Relaxed structures from a DFT study of Er on C's site in SiC (P63mc); 4H polytype, quasi-cubic (k) C site, Er relaxed off the site

They can include metastable forms, forms that only their symmetry keeps from distorting, and reference structures, such as a clean host or a free molecule. Many lattices were held, and may come from another functional.

A supercell with the defect (35 C, 1 Er and 36 Si atoms, charge +2, net moment 1 μB), relaxed in r2SCAN:
72
Lattice="9.228 0 0 4.614 7.9917 0 0 0 10.0714" pbc="T T T"
Si 4.623 2.669 0.028
Si 10.753 2.666 0.016
Si 7.684 7.979 0.017
Er 13.35 7.708 1.091
C 3.118 0.024 1.894
C 7.711 2.643 1.882
C 1.58 2.688 1.892
C 4.641 2.68 1.903
C 9.229 5.329 1.873
C 6.142 5.357 1.881
C 12.31 5.361 1.891
C 10.798 7.983 1.889
Si 3.107 1.794 2.522
Si 6.169 1.781 2.532
Si 7.692 4.443 2.496
Si 10.765 4.446 2.502
Si 4.625 4.454 2.532
Si 9.233 7.101 2.502
Si 9.303 1.821 2.605
Si 6.227 7.147 2.605
Si 12.049 6.958 2.895
C 3.079 1.778 4.415
C 6.153 1.765 4.423
C 4.605 4.447 4.423
C 7.687 4.44 4.38
C 10.754 4.433 4.394
C 9.217 7.098 4.394
C 9.23 1.784 4.48
C 6.159 7.103 4.481
C 12.242 7.068 4.666
Si 3.092 0.005 5.029
Si 9.225 -0.001 5.034
Si 1.55 2.676 5.03
Si 4.614 2.665 5.037
Si 7.681 2.683 5.018
Si 6.163 5.312 5.018
Si 9.218 5.323 5.017
Si 6.08 0.009 5.091
Si 3.047 5.262 5.091
C 4.614 2.665 6.934
C 7.681 2.7 6.893
C 10.778 2.699 6.908
C 6.179 5.303 6.893
C 9.223 5.325 6.908
C 12.274 5.282 6.941
C 7.727 7.986 6.908
C 10.712 7.989 6.941
C 0.006 0.004 7.014
Si 1.685 0.973 7.473
Si 7.553 0.971 7.463
Si 9.227 3.56 7.549
Si 4.616 6.057 7.463
Si 7.696 6.212 7.549
Si 4.604 0.904 7.586
Si 3.085 3.537 7.586
Si 6.148 3.55 7.561
Si 10.747 6.205 7.552
Si 0.04 0.024 8.899
C 7.651 0.91 9.332
C 4.612 6.171 9.333
C 1.566 0.904 9.396
C 9.23 3.549 9.438
C 7.687 6.22 9.438
C 10.749 6.206 9.434
C 4.599 0.896 9.472
C 3.075 3.536 9.471
C 6.155 3.554 9.453
Si 12.267 5.307 10.046
Si 10.729 7.972 10.046
Si 7.701 2.675 10.062
Si 6.166 5.332 10.061
Si 9.217 5.322 10.068

A supercell with the defect (127 C, 1 Er and 128 Si atoms, charge +2, net moment 1 μB), relaxed in r2SCAN:
256
Lattice="12.304 0 0 6.152 10.6556 0 0 0 20.1428" pbc="T T T"
Si 4.62 2.667 0.006
Si 7.694 2.669 0.008
Si 13.84 2.678 0.005
Si 6.159 5.328 0.008
Si 9.234 5.331 0.007
Si 12.304 5.33 0.003
Si 15.375 5.323 0.006
Si 10.768 7.99 0.003
Si 13.824 7.981 -0.001
Si 9.239 10.647 0.005
Si 12.298 10.653 0.006
Er 17.952 10.362 1.089
C 3.125 0.023 1.887
C 6.163 0.006 1.889
C 10.782 2.637 1.879
C 1.581 2.694 1.887
C 4.636 2.676 1.889
C 7.706 2.662 1.892
C 3.086 5.334 1.889
C 6.159 5.342 1.892
C 9.233 5.331 1.888
C 12.308 5.322 1.887
C 7.674 8.02 1.879
C 10.763 7.997 1.887
C 13.837 7.989 1.886
C 16.91 8.005 1.883
C 15.389 10.642 1.882
Si 3.107 1.794 2.528
Si 6.165 1.782 2.528
Si 9.24 1.775 2.541
Si 4.625 4.448 2.528
Si 7.698 4.445 2.526
Si 10.771 4.433 2.521
Si 13.856 4.454 2.529
Si 6.156 7.115 2.541
Si 9.224 7.112 2.521
Si 12.296 7.099 2.525
Si 15.368 7.093 2.522
Si 10.785 9.773 2.529
Si 13.827 9.763 2.522
Si 12.384 1.819 2.605
Si 7.769 9.816 2.606
Si 16.641 9.607 2.893
C 3.08 1.779 4.421
C 6.155 1.778 4.418
C 9.233 1.763 4.432
C 4.617 4.442 4.418
C 7.691 4.441 4.416
C 10.765 4.433 4.411
C 13.843 4.436 4.419
C 6.143 7.115 4.432
C 9.221 7.107 4.411
C 12.3 7.102 4.414
C 15.377 7.095 4.421
C 10.763 9.771 4.419
C 13.833 9.77 4.421
C 12.31 1.783 4.472
C 7.698 9.77 4.472
C 16.857 9.733 4.654
Si 6.142 0.004 5.05
Si 4.618 2.666 5.048
Si 7.688 2.665 5.049
Si 3.074 5.317 5.05
Si 6.152 5.326 5.049
Si 9.227 5.327 5.04
Si 12.302 5.323 5.042
Si 10.761 7.993 5.042
Si 13.835 7.988 5.048
Si -0.001 0 5.084
Si 3.084 0.008 5.068
Si 9.172 0.012 5.137
Si 1.549 2.667 5.068
Si 10.764 2.666 5.063
Si 4.596 7.937 5.137
Si 7.691 7.989 5.063
C 3.077 0.004 6.945
C 6.147 0.002 6.935
C 1.541 2.663 6.945
C 4.614 2.664 6.932
C 7.687 2.664 6.934
C 10.761 2.663 6.942
C 3.075 5.322 6.935
C 6.15 5.325 6.934
C 9.226 5.327 6.926
C 12.302 5.325 6.926
C 7.687 7.988 6.942
C 10.762 7.991 6.926
C 13.84 7.99 6.931
C 9.203 0.009 6.99
C 4.609 7.965 6.99
C 18.453 10.654 6.961
Si 1.537 0.887 7.576
Si 4.611 0.889 7.568
Si 7.671 0.896 7.589
Si 10.76 0.89 7.583
Si 3.076 3.548 7.568
Si 6.15 3.551 7.562
Si 9.223 3.552 7.564
Si 12.302 3.551 7.564
Si 4.612 6.195 7.589
Si 7.688 6.211 7.565
Si 10.763 6.214 7.556
Si 13.839 6.211 7.559
Si 6.151 8.873 7.583
Si 9.226 8.878 7.564
Si 12.299 8.879 7.559
Si 15.37 8.873 7.585
C 10.762 6.213 9.447
C 13.84 6.212 9.45
C 12.3 8.879 9.45
C 1.535 0.886 9.464
C 4.61 0.887 9.458
C 7.679 0.89 9.471
C 10.762 0.886 9.468
C 3.074 3.548 9.458
C 6.149 3.549 9.454
C 9.223 3.549 9.455
C 12.301 3.549 9.454
C 4.611 6.205 9.471
C 7.686 6.212 9.455
C 6.149 8.876 9.468
C 9.225 8.877 9.454
C 15.374 8.875 9.468
Si 6.146 -0.001 10.076
Si 9.222 -0.001 10.08
Si 4.613 2.663 10.074
Si 7.685 2.666 10.078
Si 10.764 2.665 10.075
Si 13.84 2.663 10.075
Si 3.072 5.322 10.076
Si 6.152 5.322 10.078
Si 9.226 5.326 10.069
Si 12.301 5.327 10.067
Si 4.611 7.987 10.08
Si 7.69 7.989 10.075
Si 10.765 7.989 10.067
Si 13.835 7.988 10.072
Si 6.15 10.654 10.078
Si 9.227 10.653 10.075
C 0 0 11.968
C 6.15 0 11.96
C 9.227 -0.001 11.968
C 4.615 2.665 11.961
C 7.688 2.666 11.963
C 10.766 2.665 11.964
C 13.841 2.665 11.965
C 3.075 5.326 11.96
C 6.153 5.325 11.963
C 9.227 5.327 11.955
C 12.303 5.329 11.953
C 4.613 7.991 11.968
C 7.692 7.991 11.964
C 10.767 7.99 11.953
C 13.838 7.989 11.956
C 9.228 10.654 11.965
Si 3.08 1.779 12.58
Si 6.153 1.777 12.585
Si 9.225 1.78 12.58
Si 12.305 1.777 12.581
Si 4.615 4.44 12.585
Si 7.692 4.441 12.586
Si 10.767 4.447 12.575
Si 13.841 4.446 12.578
Si 6.154 7.1 12.58
Si 9.234 7.102 12.575
Si 12.303 7.103 12.579
Si 15.375 7.101 12.577
Si 7.691 9.768 12.581
Si 10.77 9.764 12.578
Si 13.837 9.764 12.577
Si 16.92 9.769 12.582
C 3.083 1.781 14.475
C 6.156 1.778 14.482
C 9.229 1.781 14.474
C 12.308 1.78 14.492
C 4.617 4.443 14.482
C 7.695 4.443 14.482
C 10.77 4.452 14.468
C 13.843 4.451 14.47
C 6.156 7.102 14.474
C 9.24 7.102 14.467
C 12.305 7.105 14.475
C 15.374 7.103 14.468
C 7.695 9.77 14.492
C 10.776 9.764 14.47
C 13.838 9.764 14.468
C 16.924 9.772 14.493
Si 0.008 0.005 15.071
Si 3.099 0 15.069
Si 6.155 0.001 15.092
Si 9.211 0 15.064
Si 1.549 2.684 15.069
Si 4.621 2.668 15.098
Si 7.689 2.668 15.096
Si 10.761 2.685 15.066
Si 3.078 5.33 15.092
Si 6.155 5.326 15.096
Si 9.232 5.33 15.092
Si 12.305 5.334 15.093
Si 4.605 7.978 15.064
Si 7.706 7.977 15.066
Si 10.772 7.99 15.093
Si 13.838 7.99 15.089
C 7.723 7.966 16.95
C 16.892 7.967 16.948
C 15.346 10.646 16.948
C 4.62 2.667 16.992
C 7.692 2.667 16.99
C 10.761 2.706 16.95
C 13.857 2.707 16.956
C 6.156 5.328 16.99
C 9.235 5.332 16.986
C 12.306 5.333 16.986
C 15.379 5.333 16.985
C 10.771 7.991 16.986
C 13.837 7.989 16.981
C 9.273 10.647 16.956
C 12.308 10.652 16.985
C 0.013 0.008 17.062
Si 1.697 0.98 17.525
Si 10.629 0.972 17.512
Si 6.156 8.719 17.512
Si 4.641 0.894 17.622
Si 7.67 0.894 17.613
Si 3.095 3.572 17.622
Si 6.155 3.553 17.626
Si 9.216 3.57 17.618
Si 12.307 3.567 17.611
Si 4.609 6.195 17.612
Si 7.7 6.196 17.617
Si 10.769 6.218 17.622
Si 13.841 6.216 17.62
Si 9.243 8.874 17.611
Si 12.304 8.878 17.62
Si 15.365 8.871 17.594
Si 0.043 0.024 18.963
C 1.572 0.907 19.45
C 10.724 0.908 19.387
C 6.149 8.832 19.386
C 4.613 0.889 19.515
C 7.68 0.891 19.512
C 3.076 3.55 19.515
C 12.307 3.549 19.505
C 6.157 3.554 19.521
C 9.231 3.552 19.513
C 4.612 6.204 19.512
C 7.692 6.217 19.513
C 10.766 6.216 19.516
C 13.84 6.21 19.515
C 9.228 8.883 19.505
C 12.299 8.88 19.515
C 15.361 8.868 19.489
Si 10.774 2.679 20.128
Si 7.707 7.99 20.127
Si 16.878 7.965 20.105
Si 15.338 10.633 20.105

A supercell with the defect (35 C, 1 Er and 36 Si atoms, charge +2, net moment 1 μB), relaxed in HSE06 with r2SCAN's correction to the forces for the k-mesh:
72
Lattice="9.2062 0 0 4.6031 7.9728 0 0 0 10.0483" pbc="T T T"
Si 4.609 2.66 0.031
Si 10.724 2.655 0.019
Si 7.662 7.958 0.019
Er 13.317 7.686 1.088
C 3.112 0.024 1.892
C 7.696 2.635 1.879
C 1.577 2.681 1.891
C 4.632 2.674 1.901
C 6.128 5.347 1.878
C 9.209 5.316 1.869
C 12.283 5.353 1.887
C 10.78 7.962 1.886
Si 3.104 1.792 2.518
Si 6.16 1.777 2.527
Si 4.617 4.447 2.527
Si 7.677 4.434 2.49
Si 10.745 4.438 2.496
Si 9.217 7.087 2.496
Si 9.285 1.815 2.602
Si 6.213 7.135 2.602
Si 12.031 6.946 2.896
C 3.079 1.78 4.406
C 6.146 1.766 4.414
C 4.6 4.443 4.414
C 7.675 4.435 4.369
C 10.735 4.429 4.383
C 9.202 7.086 4.384
C 9.216 1.784 4.473
C 6.151 7.093 4.473
C 12.218 7.057 4.665
Si 3.089 0.008 5.018
Si 9.206 0.002 5.027
Si 1.55 2.673 5.019
Si 4.607 2.662 5.027
Si 7.666 2.68 5.006
Si 6.152 5.302 5.007
Si 9.2 5.313 5.006
Si 6.067 0.013 5.082
Si 3.042 5.25 5.081
C 4.604 2.658 6.92
C 7.665 2.695 6.878
C 10.754 2.693 6.894
C 6.166 5.29 6.878
C 9.202 5.312 6.893
C 12.244 5.268 6.928
C 7.71 7.966 6.894
C 10.685 7.97 6.928
C 0.007 0.004 7
Si 7.533 0.966 7.444
Si 4.603 6.039 7.443
Si 1.679 0.968 7.456
Si 6.132 3.539 7.546
Si 9.204 3.549 7.533
Si 7.676 6.195 7.533
Si 10.719 6.188 7.537
Si 4.591 0.9 7.573
Si 3.076 3.525 7.573
Si 0.034 0.019 8.878
C 7.629 0.899 9.312
C 4.593 6.153 9.312
C 1.551 0.893 9.378
C 6.134 3.54 9.433
C 9.202 3.534 9.418
C 7.663 6.2 9.418
C 10.717 6.185 9.413
C 4.581 0.888 9.453
C 3.062 3.521 9.453
Si 7.68 2.665 10.04
Si 6.147 5.317 10.039
Si 9.192 5.306 10.045
Si 12.235 5.292 10.024
Si 10.701 7.949 10.024

A supercell with the defect (35 C, 1 Er and 36 Si atoms, charge +2, net moment 1 μB), relaxed in PBEsol with r2SCAN's correction to the forces for the k-mesh:
72
Lattice="9.2371 0 0 4.6185 7.9995 0 0 0 10.0796" pbc="T T T"
Si 4.625 2.67 0.032
Si 10.759 2.664 0.019
Si 7.687 7.985 0.02
Er 13.348 7.705 1.097
C 3.121 0.024 1.898
C 7.722 2.643 1.885
C 1.583 2.688 1.896
C 4.648 2.683 1.908
C 9.24 5.334 1.874
C 6.148 5.365 1.885
C 12.327 5.371 1.89
C 10.817 7.991 1.888
Si 3.115 1.798 2.526
Si 6.181 1.783 2.535
Si 7.703 4.449 2.498
Si 4.633 4.462 2.536
Si 10.78 4.454 2.503
Si 9.249 7.11 2.503
Si 9.315 1.822 2.607
Si 6.234 7.156 2.607
Si 12.037 6.951 2.911
C 3.09 1.786 4.42
C 6.167 1.772 4.427
C 10.772 4.444 4.395
C 4.616 4.458 4.428
C 7.702 4.45 4.381
C 9.234 7.11 4.396
C 9.247 1.791 4.485
C 6.171 7.117 4.486
C 12.263 7.083 4.683
Si 0.002 0.003 5.043
Si 3.099 0.009 5.033
Si 1.556 2.682 5.033
Si 4.623 2.671 5.043
Si 7.692 2.69 5.021
Si 6.174 5.32 5.022
Si 9.232 5.332 5.021
Si 6.086 0.014 5.099
Si 3.054 5.266 5.098
C 4.62 2.667 6.941
C 7.691 2.706 6.898
C 10.79 2.705 6.914
C 6.19 5.307 6.899
C 9.234 5.33 6.914
C 7.739 7.991 6.914
C 0.009 0.004 7.018
C 12.286 5.286 6.951
C 10.722 7.996 6.952
Si 1.687 0.972 7.477
Si 7.561 0.969 7.466
Si 4.621 6.061 7.466
Si 4.607 0.904 7.598
Si 3.088 3.537 7.598
Si 6.153 3.551 7.571
Si 9.235 3.561 7.557
Si 7.703 6.216 7.557
Si 10.756 6.209 7.56
Si 0.038 0.022 8.91
C 7.656 0.902 9.344
C 4.609 6.175 9.344
C 1.561 0.898 9.409
C 9.234 3.546 9.447
C 7.688 6.221 9.447
C 10.752 6.206 9.442
C 4.597 0.892 9.485
C 3.073 3.532 9.484
C 6.155 3.552 9.464
Si 7.706 2.672 10.072
Si 6.167 5.337 10.072
Si 9.222 5.324 10.076
Si 12.277 5.311 10.053
Si 10.739 7.976 10.053
